Relaxed point defects in NiGe2O6 (P42/mnm)

Each is one defect in a periodic cell, named by the atoms that it adds and removes. Nearby atoms may have rearranged, and its site needn't be the most stable one. Unless it was free, the lattice is the bulk crystal's, which may come from another functional.

One interstitial Ni atom (Ge20Ni11O60, charge +4), loosely relaxed in r2SCAN:
91
Lattice="0 4.3616 8.6076 8.7231 -4.3616 0 4.3616 8.7231 0" pbc="T T T"
O 2.921 -1.194 0.144
O 1.44 1.203 0.147
Ge 6.537 -2.172 1.433
O 5.204 -0.84 1.427
O 9.415 -0.835 1.429
Ni 2.18 0.008 1.433
O 7.913 0.92 1.419
O 3.668 0.983 1.429
Ge 10.85 2.128 1.428
Ge 6.589 2.241 1.432
Ge 2.151 2.54 1.431
O 5.185 3.518 1.426
O 9.53 3.456 1.421
O 3.541 5.219 1.424
O 8.029 5.213 1.433
O 12.241 5.219 1.425
Ge 6.571 6.197 1.436
O 5.055 7.755 1.429
O 1.437 1.207 2.697
O 7.287 7.533 2.702
O 7.311 -1.276 2.883
Ge 4.561 0.044 2.909
Ge 8.654 0.048 2.898
O 10.094 1.256 2.889
O 5.809 1.352 2.879
O 11.634 3.015 2.876
O 2.982 3.095 2.909
O 7.35 3.109 2.892
Ge 8.782 4.327 2.901
Ge 4.363 4.367 2.88
O 5.741 5.644 2.915
O 10.133 5.646 2.882
Ge 4.159 8.69 2.903
O 3.575 0.892 4.271
O 7.915 0.936 4.341
Ni 2.198 2.154 4.297
Ni 6.555 2.222 4.324
O 0.78 3.407 4.287
O 9.527 3.424 4.333
O 5.161 3.459 4.311
O 3.559 5.275 4.307
O 7.941 5.325 4.29
O 12.288 5.317 4.31
Ni 2.164 6.507 4.316
Ni 10.898 6.547 4.307
Ni 6.527 6.594 4.298
O 9.515 7.788 4.322
O 5.15 7.859 4.265
Ge 8.718 -0.025 5.735
O 5.741 1.324 5.733
O 2.957 3.062 5.724
O 7.326 3.091 5.744
Ge 4.371 4.38 5.726
Ge 8.722 4.364 5.74
O 10.115 5.639 5.724
O 5.768 5.69 5.711
O 2.976 7.43 5.707
O 11.677 7.436 5.733
O 7.318 7.479 5.717
Ge 4.362 8.722 5.736
O 5.769 9.996 5.709
O 1.404 5.622 5.752
Ge 8.714 8.763 5.75
Ge 2.214 6.556 7.132
Ge 6.493 10.9 7.139
O 7.941 0.882 7.185
Ge 6.55 2.181 7.173
O 9.504 3.431 7.204
O 0.785 3.475 7.195
O 5.146 3.494 7.178
O 3.572 5.242 7.183
O 7.928 5.251 7.165
Ge 10.883 6.529 7.15
Ge 6.572 6.578 7.153
O 5.155 7.844 7.167
O 9.507 7.854 7.163
O 3.57 9.611 7.163
O 7.933 9.672 7.213
O 7.344 3.088 8.604
Ni 4.457 4.419 8.592
Ni 8.683 4.384 8.589
O 10.084 5.615 8.582
O 5.763 5.676 8.59
O 11.678 7.424 8.597
O 3.016 7.467 8.566
O 7.361 7.485 8.588
Ni 4.361 8.728 8.586
Ni 8.76 8.715 8.593
Ni 12.986 8.679 8.6
O 5.708 9.984 8.574
O 10.094 10.015 8.602

One interstitial Ni atom (Ge20Ni11O60, charge +2, atomic moments summing to 2 μB), loosely relaxed in r2SCAN:
91
Lattice="0 4.3616 8.6076 8.7231 -4.3616 0 4.3616 8.7231 0" pbc="T T T"
O 7.36 -1.293 0.001
O 11.681 3.02 0.001
O 10.09 5.664 -0.001
O 2.926 -1.292 0.111
O 1.424 1.279 0.109
Ge 6.539 -2.178 1.439
O 5.212 -0.854 1.437
O 9.442 -0.813 1.439
Ni 2.181 -0.004 1.433
O 7.902 0.903 1.434
O 3.67 0.957 1.439
Ge 10.862 2.129 1.437
Ge 6.584 2.231 1.431
Ge 2.139 2.495 1.436
O 5.193 3.519 1.439
O 9.555 3.465 1.434
O 3.535 5.207 1.438
O 8.01 5.176 1.442
O 12.238 5.221 1.436
Ge 6.585 6.221 1.436
O 5.048 7.766 1.437
O 1.41 1.258 2.758
O 7.318 7.465 2.756
O 7.337 -1.303 2.892
Ge 4.533 0.015 2.908
Ge 8.662 0.04 2.902
O 5.783 1.349 2.882
O 10.08 1.28 2.9
O 11.666 3.011 2.886
O 2.99 3.079 2.908
O 7.37 3.076 2.897
Ge 8.784 4.321 2.904
Ge 4.363 4.361 2.886
O 5.733 5.647 2.91
O 10.112 5.662 2.891
Ge 4.192 8.707 2.908
O 3.553 0.87 4.275
O 7.892 0.905 4.344
Ni 2.186 2.158 4.305
Ni 6.552 2.207 4.324
O 0.804 3.44 4.299
O 9.556 3.445 4.34
O 5.181 3.468 4.315
O 3.544 5.254 4.316
O 7.921 5.28 4.298
O 12.261 5.282 4.329
Ni 2.172 6.511 4.326
Ni 10.901 6.541 4.32
Ni 6.54 6.574 4.3
O 9.546 7.806 4.334
O 5.174 7.865 4.275
Ge 8.721 -0.023 5.749
O 5.728 1.326 5.733
O 2.981 3.043 5.736
O 7.348 3.063 5.741
Ge 4.37 4.37 5.742
Ge 8.722 4.357 5.75
O 5.747 5.696 5.724
O 10.096 5.654 5.735
O 2.995 7.403 5.732
O 7.344 7.447 5.719
O 11.705 7.408 5.743
Ge 4.366 8.714 5.749
O 5.746 10.016 5.728
O 1.384 5.642 5.758
Ge 8.714 8.755 5.753
O 7.915 0.871 7.177
Ge 6.547 2.181 7.176
O 0.795 3.484 7.201
O 5.17 3.487 7.17
O 9.517 3.455 7.202
O 3.562 5.221 7.191
O 7.915 5.234 7.169
Ge 2.203 6.535 7.168
Ge 10.887 6.523 7.165
Ge 6.571 6.571 7.164
O 5.174 7.853 7.176
O 9.528 7.858 7.163
O 3.553 9.586 7.174
O 7.922 9.63 7.206
Ge 6.514 10.908 7.169
Ni 4.463 4.399 8.595
Ni 8.686 4.382 8.597
O 10.059 5.629 8.594
O 5.775 5.719 8.602
O 3.026 7.457 8.586
O 7.398 7.461 8.595
Ni 4.361 8.72 8.599
Ni 8.766 8.706 8.599
Ni 12.986 8.689 8.6
O 5.694 9.978 8.587

One interstitial Ni atom (Ge20Ni11O60, charge +3, atomic moments summing to 1 μB), loosely relaxed in r2SCAN:
91
Lattice="0 4.3616 8.6076 8.7231 -4.3616 0 4.3616 8.7231 0" pbc="T T T"
O 7.349 -1.281 0.002
O 10.095 5.645 0.001
O 2.953 -1.255 0.101
O 1.41 1.257 0.101
Ge 6.54 -2.18 1.441
O 5.202 -0.856 1.433
O 9.423 -0.824 1.437
Ni 2.182 0.001 1.433
O 7.909 0.913 1.43
O 3.667 0.962 1.432
Ge 10.867 2.133 1.44
Ge 6.578 2.227 1.439
Ge 2.131 2.503 1.441
O 5.18 3.503 1.435
O 9.54 3.45 1.431
O 3.549 5.222 1.435
O 8.025 5.186 1.439
O 12.248 5.223 1.433
Ge 6.595 6.221 1.442
O 5.06 7.764 1.433
O 1.417 1.249 2.752
O 7.312 7.477 2.752
O 7.32 -1.287 2.89
Ge 4.533 0.015 2.916
Ge 8.661 0.044 2.905
O 5.794 1.335 2.886
O 10.096 1.266 2.897
O 11.653 3.024 2.887
O 2.982 3.089 2.909
O 7.354 3.088 2.896
Ge 8.783 4.318 2.908
Ge 4.365 4.361 2.886
O 5.746 5.636 2.911
O 10.129 5.645 2.889
Ge 4.192 8.708 2.914
O 3.567 0.883 4.278
O 7.907 0.924 4.346
Ni 2.187 2.156 4.301
Ni 6.55 2.209 4.327
O 0.788 3.423 4.296
O 9.538 3.424 4.34
O 5.165 3.455 4.317
O 3.56 5.268 4.314
O 7.937 5.295 4.298
O 12.28 5.302 4.328
Ni 2.174 6.51 4.326
Ni 10.901 6.541 4.317
Ni 6.541 6.574 4.299
O 9.529 7.788 4.334
O 5.161 7.851 4.276
Ge 8.724 -0.027 5.743
O 5.737 1.318 5.738
O 2.966 3.059 5.734
O 7.332 3.075 5.747
Ge 4.367 4.372 5.74
Ge 8.722 4.36 5.746
O 10.114 5.64 5.735
O 5.757 5.681 5.722
O 2.982 7.417 5.731
O 11.689 7.424 5.742
O 7.326 7.458 5.722
Ge 4.368 8.715 5.748
O 5.763 10.003 5.727
O 1.399 5.628 5.757
Ge 8.712 8.749 5.754
O 7.93 0.874 7.183
Ge 6.548 2.177 7.178
O 9.504 3.449 7.203
O 0.789 3.475 7.203
O 5.158 3.486 7.181
O 3.57 5.234 7.196
O 7.924 5.246 7.171
Ge 2.196 6.543 7.161
Ge 10.892 6.524 7.162
Ge 6.563 6.564 7.158
O 5.158 7.838 7.181
O 9.516 7.843 7.168
O 3.572 9.603 7.177
O 7.935 9.638 7.21
Ge 6.521 10.904 7.16
Ni 4.451 4.396 8.598
Ni 8.684 4.386 8.598
O 10.085 5.619 8.594
O 5.758 5.664 8.599
O 11.689 7.423 8.606
O 3.01 7.469 8.587
O 7.364 7.465 8.595
Ni 4.363 8.722 8.6
Ni 8.763 8.699 8.599
Ni 12.997 8.691 8.603
O 5.717 9.975 8.588

One interstitial Ni atom (Ge20Ni11O60, charge +1, atomic moments summing to 1 μB), loosely relaxed in r2SCAN:
91
Lattice="0 4.3616 8.6076 8.7231 -4.3616 0 4.3616 8.7231 0" pbc="T T T"
O 7.367 -1.334 0.01
Ni 4.471 0.04 0.001
O 11.667 2.964 0.002
O 2.974 -1.25 0.107
O 1.454 1.33 0.101
Ge 6.548 -2.204 1.443
O 5.235 -0.847 1.439
Ni 2.195 0.007 1.415
O 7.868 0.884 1.438
O 3.695 0.955 1.438
Ge 10.857 2.129 1.431
Ge 6.578 2.232 1.444
Ge 2.128 2.503 1.432
O 5.216 3.541 1.437
O 9.553 3.477 1.435
O 3.521 5.19 1.441
O 7.982 5.164 1.435
O 12.208 5.188 1.432
Ge 6.573 6.235 1.442
O 5.074 7.76 1.422
O 9.451 -0.783 1.453
O 1.409 1.215 2.702
O 7.327 7.446 2.752
O 7.348 -1.325 2.889
Ge 4.543 0.002 2.924
Ge 8.645 0.05 2.92
O 10.049 1.318 2.897
O 5.762 1.368 2.885
O 3.005 3.048 2.902
O 7.381 3.066 2.9
Ge 8.78 4.324 2.905
Ge 4.351 4.356 2.891
O 5.71 5.659 2.909
O 10.084 5.678 2.892
O 2.964 7.356 2.882
Ge 4.214 8.704 2.892
O 3.57 0.799 4.268
O 7.841 0.91 4.349
Ni 2.186 2.152 4.3
Ni 6.542 2.215 4.327
O 0.784 3.511 4.295
O 5.184 3.499 4.317
O 9.574 3.468 4.34
O 3.514 5.239 4.317
O 7.906 5.261 4.298
O 12.264 5.253 4.32
Ni 2.174 6.517 4.328
Ni 10.909 6.532 4.323
Ni 6.54 6.57 4.294
O 9.597 7.804 4.341
O 5.198 7.872 4.273
Ge 8.715 -0.016 5.744
O 5.694 1.36 5.739
O 7.353 3.058 5.743
Ge 8.717 4.358 5.749
O 5.721 5.709 5.722
O 10.082 5.661 5.74
O 3.022 7.391 5.733
O 7.366 7.416 5.72
Ge 4.387 8.721 5.741
Ge 8.717 8.747 5.746
O 5.743 10.036 5.728
O 10.094 1.311 5.766
O 3.02 3.054 5.77
Ge 4.355 4.362 5.751
O 11.721 7.379 5.755
O 7.894 0.86 7.164
Ge 6.555 2.171 7.178
O 0.815 3.51 7.192
O 5.208 3.52 7.189
O 9.526 3.473 7.204
O 3.585 5.244 7.208
O 7.885 5.213 7.172
Ge 10.883 6.509 7.176
Ge 2.209 6.551 7.174
Ge 6.562 6.559 7.152
O 5.192 7.862 7.179
O 9.531 7.864 7.162
O 3.544 9.565 7.169
O 7.907 9.615 7.204
Ge 6.524 10.936 7.153
Ni 8.674 4.376 8.602
O 10.019 5.628 8.599
O 5.741 5.691 8.606
O 7.39 7.432 8.593
O 3.052 7.473 8.594
Ni 4.371 8.731 8.598
Ni 8.754 8.702 8.594
Ni 12.986 8.684 8.593
O 5.707 10.013 8.578
O 10.052 10.026 8.606

One interstitial Ge atom (Ge21Ni10O60, charge +4), loosely relaxed in r2SCAN:
91
Lattice="0 4.3616 8.6076 8.7231 -4.3616 0 4.3616 8.7231 0" pbc="T T T"
O 7.567 -1.488 0.082
O 5.499 1.446 0.076
Ge 9.203 -2.325 1.431
Ge 6.374 -2.219 1.434
O 5.254 -0.807 1.429
O 9.668 -0.635 1.413
O 3.397 0.614 1.417
O 7.804 0.781 1.428
Ge 6.66 2.177 1.443
Ge 10.862 2.174 1.43
Ge 3.798 2.313 1.426
O 5.165 3.55 1.42
O 9.571 3.541 1.428
O 7.852 5.144 1.428
O 12.244 5.121 1.411
O 3.503 5.235 1.425
Ge 6.564 6.514 1.422
O 5.198 7.817 1.412
O 7.559 -1.498 2.763
O 1.268 1.273 2.847
O 5.505 1.455 2.789
Ge 4.368 -0.137 2.919
Ge 8.694 0.121 2.911
O 9.999 1.408 2.896
O 7.385 2.986 2.894
O 3.067 3.069 2.863
Ge 8.708 4.337 2.881
O 5.686 5.737 2.881
O 10.023 5.698 2.888
O 3.01 7.314 2.89
O 7.424 7.286 2.889
Ge 4.386 8.503 2.938
Ge 4.315 4.55 2.96
O 3.457 0.784 4.272
O 7.727 0.791 4.307
Ni 2.173 2.166 4.262
Ni 6.47 2.203 4.307
Ni 10.858 2.196 4.347
O 0.878 3.543 4.261
O 9.586 3.527 4.32
O 5.233 3.587 4.309
O 12.193 5.111 4.282
O 7.815 5.151 4.315
Ni 6.559 6.496 4.333
Ni 10.944 6.481 4.291
O 9.693 7.896 4.309
O 3.433 5.235 4.388
O 5.264 7.819 4.365
Ge 8.709 -0.039 5.712
O 5.611 1.396 5.725
O 3.04 2.974 5.704
O 7.395 2.951 5.735
Ge 8.697 4.349 5.744
O 10.036 5.708 5.717
O 7.436 7.309 5.731
O 11.795 7.294 5.702
Ge 4.342 8.717 5.736
Ge 8.712 8.711 5.728
O 5.679 10.075 5.681
O 9.984 1.374 5.755
Ge 4.357 4.339 5.773
O 5.666 5.719 5.765
O 3.007 7.354 5.774
O 0.852 3.481 7.138
Ge 10.871 6.555 7.142
Ge 6.552 10.859 7.131
O 7.823 0.729 7.157
Ge 6.549 2.117 7.159
O 5.287 3.55 7.203
O 9.573 3.564 7.205
O 3.46 5.125 7.214
O 7.772 5.132 7.19
Ge 2.152 6.521 7.195
Ge 6.512 6.567 7.169
O 9.582 7.912 7.158
O 5.231 7.954 7.17
O 7.838 9.496 7.163
O 3.511 9.59 7.153
Ni 4.336 12.948 8.542
O 3.097 2.942 8.58
Ni 4.356 4.275 8.593
Ni 8.701 4.421 8.586
O 1.228 5.635 8.591
O 9.97 5.743 8.58
O 11.736 7.348 8.593
O 3.089 7.43 8.58
O 7.411 7.369 8.6
Ni 8.71 8.703 8.595
Ni 4.364 8.826 8.55
O 10.007 10.038 8.589
O 5.687 10.064 8.588

One interstitial Ge atom (Ge21Ni10O60, charge +2), loosely relaxed in r2SCAN:
91
Lattice="0 4.3616 8.6076 8.7231 -4.3616 0 4.3616 8.7231 0" pbc="T T T"
O 2.975 -1.447 0.002
Ni 8.713 4.401 0.005
O 5.605 5.661 0.002
O 9.478 -0.817 1.4
O 7.82 0.85 1.43
Ge 6.54 2.245 1.445
Ge 10.876 2.202 1.433
O 5.173 3.54 1.417
O 9.604 3.607 1.414
O 3.457 5.179 1.417
O 7.852 5.2 1.438
O 12.285 5.195 1.395
O 5.236 7.89 1.437
Ge 6.601 -2.25 1.52
Ge 2.11 2.338 1.523
Ge 6.473 6.452 1.475
O 3.438 0.96 1.601
O 5.327 -0.824 1.673
O 7.482 -1.418 2.92
Ge 8.681 0.034 2.879
O 1.261 1.421 2.893
O 5.673 1.394 2.874
O 9.999 1.388 2.856
O 7.403 3.027 2.874
O 2.973 3.097 2.927
Ge 4.331 4.383 2.853
Ge 8.719 4.377 2.87
O 5.648 5.72 2.91
O 10.063 5.696 2.912
O 3.024 7.384 2.853
O 7.376 7.386 2.853
Ge 4.362 8.73 2.878
Ge 4.357 0.019 2.954
O 7.796 0.82 4.3
O 3.475 0.872 4.338
Ni 2.152 2.211 4.322
Ni 6.539 2.198 4.282
Ni 10.864 2.212 4.272
O 5.215 3.527 4.256
O 0.893 3.578 4.311
O 9.592 3.561 4.294
O 3.461 5.245 4.277
O 7.822 5.227 4.293
O 12.188 5.206 4.298
Ni 10.906 6.546 4.327
Ni 6.53 6.573 4.304
O 5.223 7.898 4.302
O 9.589 7.878 4.348
Ge 8.722 0.006 5.731
O 5.703 1.336 5.7
O 9.971 1.429 5.707
O 7.478 2.957 5.689
Ge 4.351 4.39 5.651
Ge 8.682 4.4 5.719
O 10.022 5.734 5.747
O 5.674 5.762 5.715
O 7.39 7.401 5.721
O 11.771 7.365 5.749
O 2.97 7.453 5.67
Ge 4.326 8.733 5.725
O 5.638 10.078 5.702
O 3.014 3.015 5.763
Ge 8.724 8.735 5.757
O 5.329 3.549 6.927
O 3.436 5.328 7.004
Ge 6.605 2.116 7.086
Ge 6.541 6.607 7.149
Ge 2.106 6.702 7.077
Ge 6.469 10.806 7.141
O 7.919 0.829 7.21
O 0.881 3.53 7.171
O 9.48 3.549 7.201
O 7.824 5.218 7.168
Ge 10.882 6.557 7.169
O 5.171 7.9 7.171
O 9.604 7.96 7.201
O 3.458 9.532 7.176
O 7.849 9.556 7.181
O 7.32 3.104 8.606
Ni 5.427 3.98 8.604
Ni 8.673 4.42 8.603
Ge 3.274 4.648 8.606
O 1.506 5.543 8.605
O 9.997 5.74 8.606
O 5.648 5.764 8.6
O 2.999 7.375 8.603
O 7.419 7.423 8.604
O 11.788 7.374 8.606
Ni 4.315 8.719 8.599
O 9.98 10.214 8.605
Ni 4.371 13.025 8.606

One interstitial Ge atom (Ge21Ni10O60, charge +3, atomic moments summing to 1 μB), loosely relaxed in r2SCAN:
91
Lattice="0 4.3616 8.6076 8.7231 -4.3616 0 4.3616 8.7231 0" pbc="T T T"
O 3.052 -1.526 0.001
O 7.407 -1.398 -0.001
Ni 6.282 0.009 0.001
Ni 8.766 0.051 -0.001
Ni 4.288 4.404 0.003
O 5.588 5.681 0.001
O 7.699 0.785 1.348
O 5.296 -0.836 1.409
O 9.517 -0.786 1.43
O 9.574 3.564 1.427
O 3.441 5.2 1.446
O 7.85 5.159 1.437
O 12.251 5.18 1.416
O 5.295 7.929 1.403
Ge 6.49 -2.3 1.5
O 3.458 0.933 1.497
Ge 10.873 2.208 1.451
Ge 2.158 2.366 1.532
Ge 6.493 2.369 1.452
O 5.156 3.632 1.454
Ge 6.482 6.41 1.476
Ge 4.408 -0.023 2.833
O 5.673 1.395 2.832
O 7.399 7.356 2.825
O 7.415 -1.41 2.881
Ge 8.657 0.004 2.889
O 1.283 1.434 2.879
O 9.983 1.368 2.859
O 7.404 3.011 2.891
O 3.028 3.075 2.941
Ge 4.312 4.423 2.922
Ge 8.711 4.355 2.884
O 5.632 5.741 2.927
O 10.015 5.69 2.926
O 3.036 7.37 2.867
Ge 4.376 8.732 2.865
O 3.479 0.834 4.257
O 7.796 0.82 4.301
Ni 2.182 2.203 4.316
Ni 6.524 2.182 4.286
Ni 10.869 2.193 4.289
O 5.238 3.541 4.31
O 9.569 3.53 4.311
O 0.887 3.562 4.311
O 7.795 5.201 4.306
O 12.184 5.216 4.275
Ni 10.886 6.541 4.314
Ni 6.529 6.57 4.304
O 5.24 7.918 4.295
O 9.596 7.876 4.284
O 3.466 5.219 4.366
Ge 8.731 0.003 5.735
O 5.652 1.335 5.673
O 9.986 1.426 5.729
O 7.41 2.95 5.725
Ge 8.649 4.37 5.721
O 9.985 5.727 5.747
O 3.007 7.436 5.662
O 7.406 7.381 5.704
O 11.763 7.366 5.733
Ge 8.709 8.726 5.694
Ge 4.312 8.772 5.701
O 5.647 10.085 5.684
O 3.051 2.99 5.788
Ge 4.411 4.342 5.772
O 5.676 5.771 5.76
Ge 6.49 2.063 7.104
O 3.46 5.301 7.104
Ge 2.147 6.722 7.073
Ge 6.501 6.731 7.147
Ge 6.484 10.771 7.133
O 7.88 0.81 7.184
O 5.305 3.538 7.198
O 0.932 3.562 7.198
O 9.511 3.572 7.178
Ge 10.87 6.57 7.152
O 9.569 7.926 7.16
O 5.153 7.984 7.16
O 7.851 9.518 7.159
O 3.439 9.558 7.167
O 7.704 5.151 7.254
Ge 2.973 4.554 8.604
O 1.419 5.613 8.604
O 9.979 5.764 8.606
O 5.557 5.956 8.603
O 2.975 7.432 8.606
O 11.777 7.367 8.605
O 7.426 7.45 8.604
Ni 8.72 8.73 8.599
Ni 13.045 8.675 8.604
O 10.042 10.03 8.603

One interstitial Ge atom (Ge21Ni10O60, charge +1, atomic moments summing to 1 μB), loosely relaxed in r2SCAN:
91
Lattice="0 4.3616 8.6076 8.7231 -4.3616 0 4.3616 8.7231 0" pbc="T T T"
O 2.983 -1.429 0.001
O 7.304 -1.303 0
Ni 8.705 4.402 0.005
O 5.621 5.675 0
O 9.96 5.824 -0.001
Ni 4.358 8.669 0
O 9.482 -0.812 1.405
O 7.814 0.844 1.435
Ge 6.541 2.239 1.441
Ge 10.867 2.195 1.422
O 5.182 3.542 1.417
O 9.577 3.594 1.421
O 3.472 5.187 1.421
O 7.849 5.212 1.437
O 12.274 5.192 1.408
O 5.244 7.895 1.441
Ge 6.6 -2.261 1.514
Ge 2.115 2.351 1.513
Ge 6.468 6.47 1.476
O 3.454 0.967 1.614
O 5.324 -0.831 1.676
O 3.017 7.383 2.849
O 7.47 -1.413 2.922
Ge 8.679 0.028 2.879
O 1.27 1.423 2.889
O 5.675 1.39 2.875
O 10 1.383 2.856
O 7.397 3.03 2.875
O 2.976 3.103 2.924
Ge 4.339 4.386 2.85
Ge 8.712 4.382 2.869
O 5.661 5.713 2.912
O 10.061 5.694 2.915
O 7.386 7.385 2.859
Ge 4.364 8.729 2.866
Ge 4.363 0.013 2.963
O 7.803 0.823 4.304
O 3.475 0.876 4.336
Ni 2.155 2.216 4.319
Ni 6.54 2.193 4.282
Ni 10.864 2.213 4.27
O 5.22 3.523 4.251
O 0.889 3.576 4.313
O 9.583 3.556 4.293
O 3.465 5.249 4.274
O 7.826 5.229 4.297
O 12.196 5.208 4.296
Ni 10.907 6.542 4.334
Ni 6.532 6.575 4.304
O 5.222 7.896 4.297
O 9.589 7.874 4.357
Ge 4.357 4.385 5.642
Ge 8.725 0.005 5.742
O 5.702 1.333 5.7
O 9.982 1.428 5.711
O 7.467 2.96 5.691
Ge 8.68 4.393 5.723
O 5.674 5.762 5.715
O 7.382 7.406 5.722
O 2.974 7.457 5.666
Ge 4.335 8.737 5.723
O 5.651 10.073 5.695
O 3.026 3.016 5.755
O 10.023 5.727 5.75
O 11.765 7.364 5.754
Ge 8.717 8.74 5.759
O 5.325 3.542 6.925
O 3.45 5.331 6.989
Ge 6.604 2.105 7.096
Ge 2.113 6.715 7.083
Ge 6.464 10.827 7.136
O 7.908 0.825 7.198
O 0.884 3.533 7.167
O 9.481 3.55 7.199
O 7.816 5.211 7.165
Ge 6.543 6.602 7.155
Ge 10.875 6.55 7.182
O 5.177 7.901 7.168
O 9.575 7.944 7.195
O 3.471 9.537 7.17
O 7.844 9.569 7.181
Ni 5.413 3.967 8.605
Ni 8.666 4.414 8.605
Ge 3.269 4.669 8.605
O 1.571 5.602 8.604
O 9.989 5.714 8.606
O 5.646 5.756 8.6
O 11.725 7.346 8.606
O 3.032 7.405 8.602
O 7.413 7.421 8.605
Ni 4.327 8.73 8.597

O in place of one Ni atom (Ge20Ni9O61, charge -2), loosely relaxed in r2SCAN:
90
Lattice="0 4.3616 8.6076 8.7231 -4.3616 0 4.3616 8.7231 0" pbc="T T T"
Ni 4.358 0.008 -0.001
O 9.961 5.749 0.018
O 5.231 -0.81 1.421
O 9.565 -0.811 1.441
O 3.545 0.834 1.434
O 7.861 0.825 1.426
Ge 2.167 2.171 1.399
Ge 6.54 2.183 1.434
Ge 10.886 2.162 1.442
O 5.227 3.538 1.419
O 9.603 3.554 1.417
O 3.529 5.215 1.415
O 7.853 5.177 1.426
Ge 6.491 6.604 1.429
Ge 6.548 -2.181 1.468
O 5.221 7.848 1.475
O 12.276 5.396 1.61
O 3.051 3.008 2.844
Ge 4.398 8.705 2.79
O 7.305 -1.246 2.914
Ge 4.373 -0.019 2.867
Ge 8.707 -0.001 2.878
O 1.394 1.328 2.872
O 5.706 1.345 2.881
O 10.04 1.346 2.875
O 7.417 2.984 2.873
Ge 4.373 4.362 2.852
Ge 8.717 4.371 2.861
O 5.741 5.654 2.883
O 9.987 5.751 2.892
O 7.451 7.324 2.884
O 3.009 7.381 2.854
O 3.511 0.83 4.288
Ni 2.219 2.159 4.276
Ni 6.556 2.16 4.312
Ni 10.891 2.184 4.302
O 0.884 3.473 4.259
O 5.252 3.516 4.293
O 9.574 3.502 4.298
O 3.493 5.209 4.286
O 7.832 5.168 4.318
O 12.241 5.206 4.29
Ni 6.547 6.527 4.3
Ni 10.899 6.537 4.304
O 5.212 7.835 4.289
O 9.595 7.878 4.327
O 7.89 0.831 4.355
O 10.047 1.346 5.745
O 5.652 1.372 5.727
O 3.103 2.969 5.704
Ge 8.703 4.329 5.741
Ge 4.348 4.361 5.718
O 5.69 5.709 5.724
O 10.035 5.679 5.703
O 11.766 7.332 5.728
O 3.014 7.374 5.734
O 7.396 7.362 5.733
Ge 4.372 8.717 5.709
Ge 8.713 8.72 5.744
O 5.758 10.006 5.696
Ge 8.828 -0.1 5.758
O 7.402 2.961 5.76
O 7.732 0.739 7.141
O 0.919 3.49 7.103
Ge 10.865 6.476 7.126
Ge 6.455 2.214 7.183
O 9.575 3.548 7.172
O 5.213 3.571 7.169
O 3.54 5.205 7.161
O 7.856 5.181 7.171
Ge 2.184 6.531 7.198
Ge 6.534 6.542 7.169
O 5.213 7.888 7.163
O 9.596 7.896 7.174
O 3.521 9.539 7.156
O 7.872 9.547 7.174
Ge 6.523 10.939 7.151
O 12.157 8.84 8.438
O 11.801 7.26 8.53
O 3.098 3.017 8.603
O 7.392 3.004 8.592
Ni 8.708 4.348 8.606
O 5.673 5.71 8.606
O 10.012 5.68 8.603
O 1.387 5.754 8.597
O 3.086 7.444 8.604
O 7.428 7.374 8.603
Ni 4.38 8.735 8.592
Ni 8.715 8.728 8.606
O 5.734 10.044 8.59

O in place of one Ni atom (Ge20Ni9O61, charge -1, atomic moments summing to 0.9 μB), loosely relaxed in r2SCAN:
90
Lattice="0 4.3616 8.6076 8.7231 -4.3616 0 4.3616 8.7231 0" pbc="T T T"
Ni 8.712 4.354 0.003
O 10.014 5.703 0.012
O 5.221 -0.803 1.416
O 9.575 -0.8 1.433
O 3.537 0.838 1.43
O 7.856 0.827 1.423
Ge 2.174 2.178 1.397
Ge 6.528 2.188 1.437
O 9.593 3.549 1.43
O 5.226 3.557 1.419
O 3.525 5.237 1.415
O 7.852 5.18 1.421
Ge 6.486 6.607 1.432
Ge 6.501 -2.161 1.457
Ge 10.871 2.164 1.475
O 5.22 7.867 1.486
O 12.19 5.326 1.607
O 3.056 3.005 2.842
Ge 4.414 8.685 2.825
O 7.347 -1.311 2.891
Ge 4.361 -0.014 2.866
Ge 8.708 -0.002 2.863
O 1.373 1.336 2.864
O 5.692 1.351 2.882
O 10.024 1.354 2.893
O 7.414 2.977 2.877
Ge 4.371 4.368 2.859
Ge 8.703 4.369 2.865
O 5.726 5.67 2.885
O 9.971 5.758 2.891
O 7.446 7.325 2.888
O 3.016 7.367 2.873
O 0.898 3.478 4.237
O 3.505 0.826 4.291
O 7.867 0.804 4.342
Ni 2.216 2.16 4.272
Ni 6.554 2.156 4.315
Ni 10.883 2.188 4.315
O 5.263 3.521 4.299
O 9.58 3.516 4.302
O 3.477 5.201 4.292
O 7.814 5.154 4.322
O 12.227 5.193 4.282
Ni 6.545 6.525 4.304
Ni 10.897 6.532 4.295
O 5.224 7.84 4.309
O 9.609 7.89 4.316
Ge 8.828 -0.108 5.714
O 5.679 1.352 5.744
O 10.025 1.361 5.748
O 3.12 2.951 5.694
Ge 8.7 4.333 5.745
Ge 4.347 4.363 5.717
O 5.683 5.714 5.73
O 10.024 5.693 5.695
O 11.772 7.328 5.714
O 3.019 7.373 5.739
O 7.401 7.354 5.732
Ge 4.369 8.724 5.719
Ge 8.712 8.715 5.742
O 5.747 10.014 5.692
O 7.425 2.928 5.772
O 0.956 3.493 7.042
Ge 10.861 6.492 7.109
Ge 6.543 10.925 7.144
O 7.727 0.656 7.205
Ge 6.447 2.231 7.19
O 5.201 3.567 7.174
O 9.582 3.563 7.175
O 3.525 5.198 7.162
O 7.851 5.181 7.175
Ge 2.184 6.536 7.198
Ge 6.53 6.549 7.169
O 5.211 7.903 7.17
O 9.581 7.885 7.167
O 7.876 9.543 7.181
O 3.514 9.565 7.164
O 12.441 8.735 8.381
O 11.755 7.393 8.53
O 3.089 3.02 8.604
O 7.412 2.999 8.596
Ni 4.348 4.374 8.607
Ni 8.712 4.357 8.604
O 5.669 5.715 8.606
O 10.039 5.717 8.606
O 1.369 5.775 8.598
O 3.093 7.447 8.603
O 7.42 7.381 8.607
Ni 4.374 8.747 8.595
O 5.706 10.08 8.588
